Relaxed structures from a DFT study of Ti(OiPr)4 adsorbed on Mo(110), with half a layer of O in threefold hollows (2×1)

They can include metastable forms and reference structures, such as a clean host or a free molecule. Learned potentials proposed many of the starting structures, and made any amorphous part.

A slab (C12H28Mo104O17Ti), relaxed in r2SCAN+rVV10 with the first 52 atoms held:
162
Lattice="13.7045 0 0 -5.4097 13.2607 0 0 0 32" pbc="T T F"
Mo 2.164 0.51 5
Mo 9.016 0.51 5
Mo -0.361 1.53 5
Mo 6.492 1.53 5
Mo 3.967 2.55 5
Mo 10.819 2.55 5
Mo 1.443 3.57 5
Mo 8.295 3.57 5
Mo -1.082 4.59 5
Mo 5.77 4.59 5
Mo 3.246 5.61 5
Mo 10.098 5.61 5
Mo 0.721 6.63 5
Mo 7.574 6.63 5
Mo -1.803 7.65 5
Mo 5.049 7.65 5
Mo 2.525 8.671 5
Mo 9.377 8.671 5
Mo 0 9.691 5
Mo 6.852 9.691 5
Mo -2.525 10.711 5
Mo 4.328 10.711 5
Mo 1.803 11.731 5
Mo 8.655 11.731 5
Mo -0.721 12.751 5
Mo 6.131 12.751 5
Mo 0 0 7.223
Mo 6.852 0 7.223
Mo 4.328 1.02 7.223
Mo 11.18 1.02 7.223
Mo 1.803 2.04 7.223
Mo 8.655 2.04 7.223
Mo -0.721 3.06 7.223
Mo 6.131 3.06 7.223
Mo 3.606 4.08 7.223
Mo 10.459 4.08 7.223
Mo 1.082 5.1 7.223
Mo 7.934 5.1 7.223
Mo -1.443 6.12 7.223
Mo 5.41 6.12 7.223
Mo 2.885 7.14 7.223
Mo 9.737 7.14 7.223
Mo 0.361 8.161 7.223
Mo 7.213 8.161 7.223
Mo -2.164 9.181 7.223
Mo 4.688 9.181 7.223
Mo 2.164 10.201 7.223
Mo 9.016 10.201 7.223
Mo -0.361 11.221 7.223
Mo 6.492 11.221 7.223
Mo -2.885 12.241 7.223
Mo 3.967 12.241 7.223
Mo 2.2 0.503 9.41
Mo -0.333 1.515 9.405
Mo 10.84 2.556 9.421
Mo 8.322 3.582 9.432
Mo 5.789 4.601 9.431
Mo 3.247 5.61 9.444
Mo -1.779 7.643 9.448
Mo 9.395 8.676 9.427
Mo 6.871 9.692 9.429
Mo 4.35 10.716 9.429
Mo 1.833 11.739 9.428
Mo -0.691 12.759 9.424
Mo 9.033 0.517 9.482
Mo 6.507 1.54 9.485
Mo 3.982 2.555 9.478
Mo 1.456 3.564 9.475
Mo -1.054 4.584 9.513
Mo 10.135 5.61 9.5
Mo 0.721 6.616 9.472
Mo 7.587 6.633 9.486
Mo 5.056 7.651 9.483
Mo 2.53 8.667 9.483
Mo 0.01 9.69 9.477
Mo -2.512 10.708 9.476
Mo 8.668 11.725 9.477
Mo 6.141 12.749 9.48
Mo 0.146 -0.001 11.595
Mo 11.313 1.038 11.623
Mo 1.784 2.02 11.644
Mo 8.811 2.084 11.634
Mo -0.746 3.024 11.631
Mo 6.266 3.101 11.635
Mo 3.725 4.115 11.624
Mo 9.845 7.183 11.61
Mo 7.334 8.192 11.639
Mo 4.824 9.214 11.634
Mo 2.309 10.254 11.626
Mo -0.219 11.286 11.617
Mo -2.746 12.28 11.621
Mo 6.827 0.029 11.695
Mo 4.305 1.032 11.688
Mo 10.44 4.09 11.699
Mo 7.902 5.106 11.698
Mo 5.371 6.129 11.692
Mo 2.845 7.167 11.683
Mo 0.328 8.216 11.678
Mo -2.202 9.23 11.675
Mo 8.975 10.21 11.692
Mo 6.45 11.226 11.696
Mo 3.933 12.26 11.696
Mo 1.19 5.191 11.773
Mo -1.37 6.286 11.82
O 8.482 0.474 12.82
O 5.958 1.496 12.817
O 3.417 2.496 12.799
O 0.866 3.343 12.79
O 9.544 5.553 12.816
O 7.03 6.579 12.817
O 4.495 7.594 12.817
O 1.968 8.638 12.811
O -0.539 9.698 12.791
O -3.078 10.689 12.812
O 8.106 11.675 12.811
O 5.589 12.691 12.826
O -1.609 4.397 12.915
H 12.269 1.933 13.756
O -1.559 6.619 13.931
H -2.4 8.475 13.876
O 1.115 5.545 14.035
H 3.162 5.465 14.066
Ti -0.62 5.005 14.639
C -2.066 7.768 14.655
H 0.617 1.082 14.828
C 2.351 5.483 14.813
H 9.646 6.939 14.811
C 12.383 2.017 14.877
H -0.069 8.553 14.914
H 2.311 3.332 14.976
H 2.465 7.627 14.997
H 7.558 13.208 15.007
H 10.348 2.685 15.129
H 10.548 0.926 15.173
O -0.778 3.271 15.156
C -0.356 0.928 15.3
C 10.996 1.875 15.474
C 10.41 7.381 15.451
C -0.996 8.456 15.478
C 2.421 4.204 15.62
C 2.473 6.745 15.638
H -1.339 9.461 15.728
H 9.999 8.273 15.929
H 3.392 4.146 16.118
H 3.413 6.73 16.194
H 10.677 6.665 16.226
H 1.645 6.812 16.345
H -0.221 0.949 16.384
H 1.643 4.181 16.386
O -0.694 5.547 16.359
H -0.802 7.903 16.395
H 11.052 1.912 16.566
H 10.794 4.432 17.28
H -0.491 3.849 17.462
C -0.825 4.886 17.612
C 11.427 4.868 18.054
H 1.113 5.558 18.308
H 11.075 5.879 18.271
C 0.07 5.578 18.625
H -0.234 6.62 18.75
H 11.322 4.269 18.96
H -0.004 5.079 19.593

A slab (C12H28Mo104O17Ti), relaxed in r2SCAN+rVV10 with the first 52 atoms held:
162
Lattice="13.7045 0 0 -5.4097 13.2607 0 0 0 32" pbc="T T F"
Mo 2.164 0.51 5
Mo 9.016 0.51 5
Mo -0.361 1.53 5
Mo 6.492 1.53 5
Mo 3.967 2.55 5
Mo 10.819 2.55 5
Mo 1.443 3.57 5
Mo 8.295 3.57 5
Mo -1.082 4.59 5
Mo 5.77 4.59 5
Mo 3.246 5.61 5
Mo 10.098 5.61 5
Mo 0.721 6.63 5
Mo 7.574 6.63 5
Mo -1.803 7.65 5
Mo 5.049 7.65 5
Mo 2.525 8.671 5
Mo 9.377 8.671 5
Mo 0 9.691 5
Mo 6.852 9.691 5
Mo -2.525 10.711 5
Mo 4.328 10.711 5
Mo 1.803 11.731 5
Mo 8.655 11.731 5
Mo -0.721 12.751 5
Mo 6.131 12.751 5
Mo 0 0 7.223
Mo 6.852 0 7.223
Mo 4.328 1.02 7.223
Mo 11.18 1.02 7.223
Mo 1.803 2.04 7.223
Mo 8.655 2.04 7.223
Mo -0.721 3.06 7.223
Mo 6.131 3.06 7.223
Mo 3.606 4.08 7.223
Mo 10.459 4.08 7.223
Mo 1.082 5.1 7.223
Mo 7.934 5.1 7.223
Mo -1.443 6.12 7.223
Mo 5.41 6.12 7.223
Mo 2.885 7.14 7.223
Mo 9.737 7.14 7.223
Mo 0.361 8.161 7.223
Mo 7.213 8.161 7.223
Mo -2.164 9.181 7.223
Mo 4.688 9.181 7.223
Mo 2.164 10.201 7.223
Mo 9.016 10.201 7.223
Mo -0.361 11.221 7.223
Mo 6.492 11.221 7.223
Mo -2.885 12.241 7.223
Mo 3.967 12.241 7.223
Mo 2.193 0.51 9.416
Mo -0.342 1.528 9.441
Mo 10.853 2.558 9.437
Mo 8.31 3.577 9.424
Mo 5.789 4.598 9.43
Mo 3.256 5.61 9.44
Mo -1.778 7.648 9.446
Mo 9.403 8.668 9.432
Mo 6.878 9.69 9.424
Mo 4.351 10.714 9.422
Mo 1.826 11.748 9.416
Mo -0.698 12.757 9.427
Mo 9.033 0.516 9.482
Mo 6.499 1.54 9.482
Mo 3.974 2.556 9.483
Mo 1.44 3.565 9.504
Mo -1.06 4.601 9.516
Mo 10.129 5.608 9.495
Mo 0.73 6.627 9.451
Mo 7.589 6.629 9.484
Mo 5.062 7.651 9.479
Mo 2.537 8.672 9.469
Mo 0.007 9.693 9.47
Mo -2.511 10.707 9.481
Mo 8.671 11.725 9.476
Mo 6.145 12.747 9.478
Mo 11.271 0.997 11.617
Mo 8.782 2.066 11.636
Mo 6.257 3.099 11.632
Mo 3.727 4.131 11.63
Mo 9.899 7.146 11.631
Mo 0.352 8.231 11.64
Mo 7.342 8.174 11.635
Mo 4.841 9.203 11.622
Mo 2.3 10.269 11.609
Mo -0.217 11.277 11.613
Mo -2.758 12.27 11.633
Mo -5.24 13.241 11.608
Mo 6.814 0.024 11.691
Mo 4.29 1.037 11.69
Mo 1.778 2.054 11.675
Mo 10.416 4.055 11.672
Mo 7.902 5.098 11.692
Mo 1.185 5.246 11.718
Mo 5.371 6.125 11.695
Mo 2.859 7.179 11.682
Mo -2.191 9.19 11.695
Mo 8.986 10.177 11.689
Mo 6.457 11.202 11.682
Mo 3.912 12.239 11.688
Mo -0.746 2.899 11.762
Mo -1.304 6.149 11.763
O 8.473 0.454 12.823
O 5.946 1.49 12.815
O 3.411 2.487 12.813
O 9.549 5.53 12.815
O 7.039 6.569 12.816
O 4.508 7.591 12.818
O 2.021 8.674 12.786
O -0.548 9.69 12.8
O -3.065 10.664 12.809
O 8.106 11.626 12.806
O 5.563 12.642 12.814
O 0.909 3.538 12.858
O -1.701 4.413 12.873
O -0.01 5.929 13.687
H 12.664 0.22 13.889
H 0.294 7.96 13.861
O 12.691 2.256 13.974
H 3.039 4.883 14.32
H 1.307 0.971 14.41
H 10.042 3.127 14.459
Ti -0.444 4.043 14.54
C 0.077 7.124 14.527
H -2.072 7.367 14.476
C 12.858 0.985 14.645
H 2.174 6.966 14.971
C 0.553 0.761 15.175
H 2.502 2.565 15.199
H 4.312 4.07 15.238
H 10.354 5.551 15.154
C -1.246 7.437 15.191
H 10.805 0.861 15.288
H 8.674 3.862 15.307
C 3.319 4.518 15.314
C 9.71 3.537 15.417
C 1.227 7.069 15.499
H -4.751 12.972 15.456
O 0.98 3.853 15.611
H -1.216 8.466 15.556
C 11.805 0.823 15.719
O -1.745 4.423 15.704
C 2.339 3.464 15.799
C 10.569 4.719 15.832
H 0.75 1.383 16.047
H 3.372 5.371 15.99
H -1.441 6.768 16.026
H 1.255 8.01 16.052
H 9.75 2.74 16.16
H 1.112 6.247 16.206
H 6.522 13.113 16.204
H 11.905 1.608 16.473
C 2.552 3.156 17.272
C 10.29 5.13 17.267
H 3.577 2.821 17.438
H 9.234 5.377 17.385
H 1.873 2.376 17.619
H 10.881 5.999 17.555
H 2.378 4.053 17.869
H 10.533 4.308 17.943

A slab (C12H28Mo104O17Ti), relaxed in r2SCAN+rVV10 with the first 52 atoms held:
162
Lattice="13.7045 0 0 -5.4097 13.2607 0 0 0 32" pbc="T T F"
Mo 2.164 0.51 5
Mo 9.016 0.51 5
Mo -0.361 1.53 5
Mo 6.492 1.53 5
Mo 3.967 2.55 5
Mo 10.819 2.55 5
Mo 1.443 3.57 5
Mo 8.295 3.57 5
Mo -1.082 4.59 5
Mo 5.77 4.59 5
Mo 3.246 5.61 5
Mo 10.098 5.61 5
Mo 0.721 6.63 5
Mo 7.574 6.63 5
Mo -1.803 7.65 5
Mo 5.049 7.65 5
Mo 2.525 8.671 5
Mo 9.377 8.671 5
Mo 0 9.691 5
Mo 6.852 9.691 5
Mo -2.525 10.711 5
Mo 4.328 10.711 5
Mo 1.803 11.731 5
Mo 8.655 11.731 5
Mo -0.721 12.751 5
Mo 6.131 12.751 5
Mo 0 0 7.223
Mo 6.852 0 7.223
Mo 4.328 1.02 7.223
Mo 11.18 1.02 7.223
Mo 1.803 2.04 7.223
Mo 8.655 2.04 7.223
Mo -0.721 3.06 7.223
Mo 6.131 3.06 7.223
Mo 3.606 4.08 7.223
Mo 10.459 4.08 7.223
Mo 1.082 5.1 7.223
Mo 7.934 5.1 7.223
Mo -1.443 6.12 7.223
Mo 5.41 6.12 7.223
Mo 2.885 7.14 7.223
Mo 9.737 7.14 7.223
Mo 0.361 8.161 7.223
Mo 7.213 8.161 7.223
Mo -2.164 9.181 7.223
Mo 4.688 9.181 7.223
Mo 2.164 10.201 7.223
Mo 9.016 10.201 7.223
Mo -0.361 11.221 7.223
Mo 6.492 11.221 7.223
Mo -2.885 12.241 7.223
Mo 3.967 12.241 7.223
Mo 2.189 0.516 9.429
Mo -0.328 1.524 9.423
Mo 10.852 2.544 9.416
Mo 8.32 3.572 9.419
Mo 5.793 4.597 9.423
Mo 3.27 5.622 9.417
Mo 6.872 9.695 9.422
Mo 4.35 10.714 9.429
Mo 1.825 11.736 9.428
Mo -0.693 12.766 9.423
Mo 9.03 0.511 9.479
Mo 6.508 1.536 9.477
Mo 3.983 2.557 9.482
Mo 1.457 3.571 9.472
Mo -1.068 4.582 9.493
Mo 10.128 5.6 9.504
Mo 0.724 6.635 9.455
Mo 7.601 6.63 9.486
Mo -1.791 7.641 9.471
Mo 5.064 7.654 9.482
Mo 9.405 8.647 9.461
Mo 2.524 8.669 9.486
Mo 0.005 9.697 9.479
Mo -2.511 10.713 9.472
Mo 8.668 11.724 9.482
Mo 6.143 12.747 9.48
Mo 0.122 0.039 11.633
Mo 11.316 1.047 11.619
Mo 8.789 2.059 11.618
Mo 6.281 3.092 11.625
Mo 3.742 4.107 11.631
Mo 1.255 5.106 11.594
Mo 7.318 8.206 11.61
Mo 4.824 9.214 11.636
Mo 2.301 10.232 11.625
Mo -0.212 11.268 11.619
Mo -2.736 12.283 11.615
Mo 6.822 0.016 11.691
Mo 4.299 1.036 11.695
Mo 1.771 2.038 11.69
Mo -0.761 3.08 11.676
Mo 10.424 4.087 11.669
Mo 7.916 5.111 11.676
Mo 5.371 6.122 11.68
Mo 2.866 7.156 11.675
Mo -2.168 9.263 11.665
Mo 8.981 10.236 11.661
Mo 6.448 11.232 11.69
Mo 3.933 12.247 11.695
Mo -1.352 6.194 11.772
Mo 0.321 8.155 11.755
Mo 9.912 7.226 11.863
O 8.48 0.458 12.813
O 5.953 1.484 12.815
O 3.43 2.508 12.815
O 0.897 3.5 12.794
O -1.663 4.457 12.848
O 7.013 6.564 12.788
O 4.51 7.595 12.816
O 2.01 8.63 12.812
O -0.55 9.699 12.834
O -3.097 10.686 12.806
O 8.104 11.687 12.808
O 5.589 12.704 12.812
O 9.508 5.406 12.875
O -0.513 6.928 13.697
H 1.378 6.148 13.773
O 9.661 7.883 13.946
H 7.797 8.718 13.88
C 0.586 6.385 14.518
Ti -2.273 7.451 14.555
H -0.324 4.424 14.667
C 8.526 8.427 14.665
H -1.563 11.373 14.735
H 10.897 3.566 14.839
H 9.394 10.404 14.789
H 1.301 8.389 14.921
H 7.708 6.461 15
C 0.243 5.122 15.273
C 1.121 7.455 15.445
C 8.881 9.686 15.425
O -1.789 8.868 15.486
H 1.182 4.642 15.56
O 11.099 6.075 15.606
C 7.891 7.38 15.552
H 7.959 10.142 15.792
C -1.639 11.258 15.816
C 10.865 3.686 15.921
H 9.324 5.157 15.933
H 2.067 7.107 15.866
H 6.936 7.758 15.924
H -0.077 9.817 15.988
H -2.678 11.411 16.11
H -0.32 5.356 16.176
C -1.142 9.886 16.235
H 10.187 2.937 16.336
H 11.863 3.508 16.323
C 10.357 5.069 16.286
H 0.423 7.615 16.269
H 9.517 9.449 16.28
H -1.027 12.025 16.295
H 8.536 7.18 16.41
C -1.342 9.612 17.715
C 10.425 5.343 17.777
H 10.062 6.345 18.009
H -0.985 8.615 17.979
H -2.401 9.679 17.972
H 11.457 5.261 18.126
H 9.818 4.618 18.322
H -0.797 10.346 18.311

A slab (C12H28Mo104O17Ti), relaxed in r2SCAN+rVV10 with the first 52 atoms held:
162
Lattice="13.7045 0 0 -5.4097 13.2607 0 0 0 32" pbc="T T F"
Mo 2.164 0.51 5
Mo 9.016 0.51 5
Mo -0.361 1.53 5
Mo 6.492 1.53 5
Mo 3.967 2.55 5
Mo 10.819 2.55 5
Mo 1.443 3.57 5
Mo 8.295 3.57 5
Mo -1.082 4.59 5
Mo 5.77 4.59 5
Mo 3.246 5.61 5
Mo 10.098 5.61 5
Mo 0.721 6.63 5
Mo 7.574 6.63 5
Mo -1.803 7.65 5
Mo 5.049 7.65 5
Mo 2.525 8.671 5
Mo 9.377 8.671 5
Mo 0 9.691 5
Mo 6.852 9.691 5
Mo -2.525 10.711 5
Mo 4.328 10.711 5
Mo 1.803 11.731 5
Mo 8.655 11.731 5
Mo -0.721 12.751 5
Mo 6.131 12.751 5
Mo 0 0 7.223
Mo 6.852 0 7.223
Mo 4.328 1.02 7.223
Mo 11.18 1.02 7.223
Mo 1.803 2.04 7.223
Mo 8.655 2.04 7.223
Mo -0.721 3.06 7.223
Mo 6.131 3.06 7.223
Mo 3.606 4.08 7.223
Mo 10.459 4.08 7.223
Mo 1.082 5.1 7.223
Mo 7.934 5.1 7.223
Mo -1.443 6.12 7.223
Mo 5.41 6.12 7.223
Mo 2.885 7.14 7.223
Mo 9.737 7.14 7.223
Mo 0.361 8.161 7.223
Mo 7.213 8.161 7.223
Mo -2.164 9.181 7.223
Mo 4.688 9.181 7.223
Mo 2.164 10.201 7.223
Mo 9.016 10.201 7.223
Mo -0.361 11.221 7.223
Mo 6.492 11.221 7.223
Mo -2.885 12.241 7.223
Mo 3.967 12.241 7.223
Mo 2.189 0.519 9.424
Mo -0.336 1.538 9.429
Mo 10.847 2.56 9.422
Mo 8.325 3.57 9.418
Mo 5.795 4.582 9.407
Mo 3.269 5.614 9.419
Mo 0.751 6.638 9.432
Mo -1.785 7.656 9.421
Mo 9.381 8.665 9.448
Mo 1.834 11.737 9.44
Mo -0.7 12.747 9.432
Mo 9.029 0.529 9.456
Mo 6.505 1.528 9.48
Mo 3.982 2.546 9.478
Mo 1.457 3.578 9.478
Mo -1.068 4.595 9.481
Mo 10.107 5.611 9.476
Mo 7.584 6.63 9.488
Mo 5.074 7.651 9.512
Mo 2.556 8.671 9.52
Mo 0.018 9.69 9.479
Mo 6.871 9.685 9.456
Mo -2.515 10.711 9.482
Mo 4.341 10.709 9.465
Mo 8.665 11.73 9.475
Mo 6.141 12.753 9.481
Mo 0.164 0.053 11.621
Mo 11.309 1.052 11.624
Mo 8.815 2.03 11.604
Mo 6.27 3.072 11.623
Mo 3.749 4.099 11.62
Mo 1.239 5.135 11.63
Mo -1.321 6.148 11.628
Mo 5.366 6.104 11.612
Mo 9.884 7.162 11.619
Mo -0.202 11.226 11.631
Mo -2.756 12.289 11.638
Mo 6.827 0.018 11.684
Mo 4.288 1.022 11.695
Mo 1.773 2.062 11.691
Mo -0.749 3.078 11.689
Mo 10.426 4.081 11.686
Mo 7.907 5.088 11.655
Mo 2.869 7.13 11.717
Mo 0.331 8.154 11.683
Mo -2.195 9.18 11.687
Mo 4.86 9.292 11.736
Mo 9.009 10.233 11.678
Mo 2.211 10.25 11.693
Mo 6.508 11.267 11.675
Mo 3.967 12.246 11.704
Mo 7.309 8.299 11.782
O 8.445 0.46 12.835
O 5.944 1.469 12.814
O 3.428 2.496 12.819
O 0.903 3.532 12.811
O -1.625 4.543 12.811
O 9.528 5.541 12.805
O 6.951 6.436 12.844
O 1.947 8.537 12.826
O -0.555 9.607 12.822
O -3.036 10.676 12.811
O 8.133 11.695 12.818
O 5.63 12.725 12.813
O 4.513 7.493 13.029
O 3.599 10.715 13.19
H 6.498 4.141 13.908
O 7.236 8.611 14.024
H 9.105 9.434 14.199
Ti 5.861 7.299 14.413
H 2.773 12.091 14.468
C 3.259 11.117 14.583
H 1.348 10.086 14.682
H 9.207 7.06 14.893
C 8.335 9.039 14.873
H 5.2 12 14.897
C 6.43 4.331 15.008
H 4.399 3.608 15.118
H 8.544 4.758 15.124
O 6.029 5.673 15.183
H 2.737 9.137 15.235
C 2.301 10.134 15.21
H 7.506 10.991 15.223
H 5.629 2.373 15.381
H 8.113 3.07 15.437
H 5.051 10.308 15.437
C 4.543 11.268 15.36
C 5.369 3.413 15.58
C 7.808 4.107 15.598
C 8.899 7.833 15.599
C 7.881 10.144 15.797
O 5.085 8.005 15.877
H 3.448 5.944 16.166
H 9.768 8.125 16.193
H 2.105 10.461 16.234
H 8.152 7.409 16.28
H 8.729 10.484 16.396
H 4.306 11.605 16.372
H 7.098 9.787 16.468
H 2.536 7.409 16.584
H 5.287 3.566 16.659
H 7.794 4.305 16.672
C 3.323 6.729 16.913
C 4.63 7.476 17.12
H 5.394 6.761 17.457
H 3.005 6.264 17.849
H 3.744 9.319 17.799
C 4.505 8.606 18.125
H 5.451 9.137 18.235
H 4.215 8.212 19.1

A slab (C12H28Mo104O17Ti), relaxed in r2SCAN+rVV10 with the first 52 atoms held:
162
Lattice="13.7045 0 0 -5.4097 13.2607 0 0 0 32" pbc="T T F"
Mo 2.164 0.51 5
Mo 9.016 0.51 5
Mo -0.361 1.53 5
Mo 6.492 1.53 5
Mo 3.967 2.55 5
Mo 10.819 2.55 5
Mo 1.443 3.57 5
Mo 8.295 3.57 5
Mo -1.082 4.59 5
Mo 5.77 4.59 5
Mo 3.246 5.61 5
Mo 10.098 5.61 5
Mo 0.721 6.63 5
Mo 7.574 6.63 5
Mo -1.803 7.65 5
Mo 5.049 7.65 5
Mo 2.525 8.671 5
Mo 9.377 8.671 5
Mo 0 9.691 5
Mo 6.852 9.691 5
Mo -2.525 10.711 5
Mo 4.328 10.711 5
Mo 1.803 11.731 5
Mo 8.655 11.731 5
Mo -0.721 12.751 5
Mo 6.131 12.751 5
Mo 0 0 7.223
Mo 6.852 0 7.223
Mo 4.328 1.02 7.223
Mo 11.18 1.02 7.223
Mo 1.803 2.04 7.223
Mo 8.655 2.04 7.223
Mo -0.721 3.06 7.223
Mo 6.131 3.06 7.223
Mo 3.606 4.08 7.223
Mo 10.459 4.08 7.223
Mo 1.082 5.1 7.223
Mo 7.934 5.1 7.223
Mo -1.443 6.12 7.223
Mo 5.41 6.12 7.223
Mo 2.885 7.14 7.223
Mo 9.737 7.14 7.223
Mo 0.361 8.161 7.223
Mo 7.213 8.161 7.223
Mo -2.164 9.181 7.223
Mo 4.688 9.181 7.223
Mo 2.164 10.201 7.223
Mo 9.016 10.201 7.223
Mo -0.361 11.221 7.223
Mo 6.492 11.221 7.223
Mo -2.885 12.241 7.223
Mo 3.967 12.241 7.223
Mo 2.192 0.516 9.421
Mo 10.857 2.543 9.431
Mo 8.318 3.563 9.427
Mo 5.791 4.602 9.418
Mo 3.268 5.618 9.433
Mo 0.745 6.637 9.415
Mo 9.401 8.659 9.446
Mo 6.88 9.693 9.431
Mo 4.347 10.714 9.427
Mo 1.82 11.735 9.418
Mo -0.699 12.752 9.435
Mo 9.03 0.506 9.48
Mo -0.342 1.53 9.461
Mo 6.501 1.531 9.481
Mo 3.98 2.554 9.478
Mo 1.447 3.575 9.491
Mo -1.074 4.596 9.456
Mo 10.115 5.602 9.487
Mo 7.611 6.63 9.497
Mo -1.801 7.645 9.452
Mo 5.064 7.658 9.478
Mo 2.536 8.67 9.475
Mo 0.006 9.688 9.48
Mo -2.515 10.704 9.485
Mo 8.675 11.723 9.474
Mo 6.155 12.748 9.512
Mo 8.822 2.021 11.624
Mo 6.26 3.111 11.635
Mo 10.443 4.048 11.644
Mo 3.779 4.126 11.634
Mo 1.207 5.117 11.637
Mo -1.278 6.092 11.576
Mo 7.347 8.205 11.625
Mo 4.824 9.207 11.629
Mo 2.272 10.227 11.625
Mo -0.194 11.248 11.628
Mo -2.789 12.316 11.629
Mo 6.812 0.004 11.695
Mo 0.2 0.069 11.665
Mo 4.314 1.038 11.693
Mo 11.244 1.049 11.681
Mo 1.838 2.095 11.669
Mo 7.891 5.099 11.67
Mo 5.383 6.134 11.689
Mo 2.852 7.143 11.682
Mo 0.313 8.143 11.686
Mo -2.201 9.228 11.682
Mo 8.976 10.253 11.679
Mo 6.455 11.239 11.693
Mo 3.922 12.23 11.684
Mo -0.737 3.094 11.773
Mo 9.858 7.252 11.817
O 8.451 0.429 12.829
O 5.976 1.504 12.812
O 3.459 2.504 12.825
O 7.029 6.584 12.811
O 4.508 7.603 12.808
O 1.977 8.615 12.797
O -0.559 9.621 12.808
O -3.056 10.717 12.807
O 8.089 11.664 12.837
O 5.526 12.649 12.838
O 0.938 3.527 12.853
O 9.493 5.36 12.876
O -1.788 4.604 13.032
O 12.805 1.305 13.082
O 10.108 7.504 13.942
H 9.286 9.35 14.231
Ti 10.905 5.732 14.339
H 1.168 0.378 14.529
C 12.806 1.018 14.525
H 1.091 6.838 14.503
H 7.019 13.256 14.598
H 8.896 3.203 14.694
H 7.462 5.287 14.652
H 10.857 1.886 14.8
H 0.933 2.099 14.909
C 9.707 8.557 14.859
H -2.013 9.405 14.913
C 0.521 1.097 15.041
H 12.21 3.009 15.073
H 0.249 8.253 15.148
C 11.869 1.98 15.202
H 7.777 7.652 15.184
O -1.401 6.212 15.316
H 6.686 3.904 15.441
H 0.659 4.548 15.442
C 0.724 7.309 15.419
C 7.508 4.62 15.512
O 9.929 4.777 15.505
C 8.827 3.872 15.569
C -2.802 9.108 15.605
C 8.619 8.027 15.768
H 0.528 0.852 16.105
C -0.247 6.378 16.114
H 1.584 7.52 16.057
H -3.109 9.99 16.17
H 11.836 1.761 16.27
H -2.406 8.368 16.303
C 0.361 5.012 16.387
H 7.371 5.215 16.417
H 8.999 7.215 16.393
H 8.265 8.829 16.42
C 8.935 3.058 16.846
H 8.131 2.32 16.884
H 9.887 2.536 16.907
H -0.358 4.362 16.888
H 1.245 5.11 17.018
H -0.581 6.827 17.06
H 8.844 3.718 17.71

The free adsorbate (C12H28O4Ti), relaxed in r2SCAN+rVV10:
45
C12H28O4Ti
Ti 0.262 0.064 -0.79
C -2.997 1.903 -0.81
C -1.806 2.107 -1.73
C -0.97 3.313 -1.332
O -0.998 0.947 -1.728
H -3.57 1.027 -1.115
H -2.65 1.754 0.215
H -3.657 2.773 -0.83
H -2.162 2.241 -2.76
H -0.614 3.195 -0.305
H -0.105 3.41 -1.989
H -1.558 4.231 -1.39
C -0.426 -4.003 -1.489
C -0.995 -2.597 -1.437
C -2.208 -2.495 -0.526
O 0.019 -1.716 -0.983
H 0.454 -4.033 -2.131
H -0.132 -4.324 -0.487
H -1.166 -4.705 -1.877
H -1.286 -2.287 -2.45
H -2.588 -1.472 -0.513
H -3.007 -3.156 -0.866
H -1.933 -2.779 0.494
C -1.578 0.03 2.639
C -0.147 -0.235 2.206
C 0.862 0.256 3.23
O 0.096 0.416 0.972
H -1.796 -0.478 3.58
H -1.733 1.102 2.779
H -2.279 -0.326 1.882
H -0.011 -1.316 2.053
H 0.752 1.333 3.374
H 1.88 0.056 2.895
H 0.71 -0.241 4.189
C 3.559 -0.725 -0.139
C 3.24 0.584 -0.845
C 3.424 1.788 0.065
O 1.917 0.563 -1.34
H 4.6 -0.749 0.189
H 3.381 -1.571 -0.803
H 2.92 -0.839 0.742
H 3.901 0.687 -1.716
H 4.453 1.849 0.425
H 3.187 2.708 -0.471
H 2.755 1.707 0.925
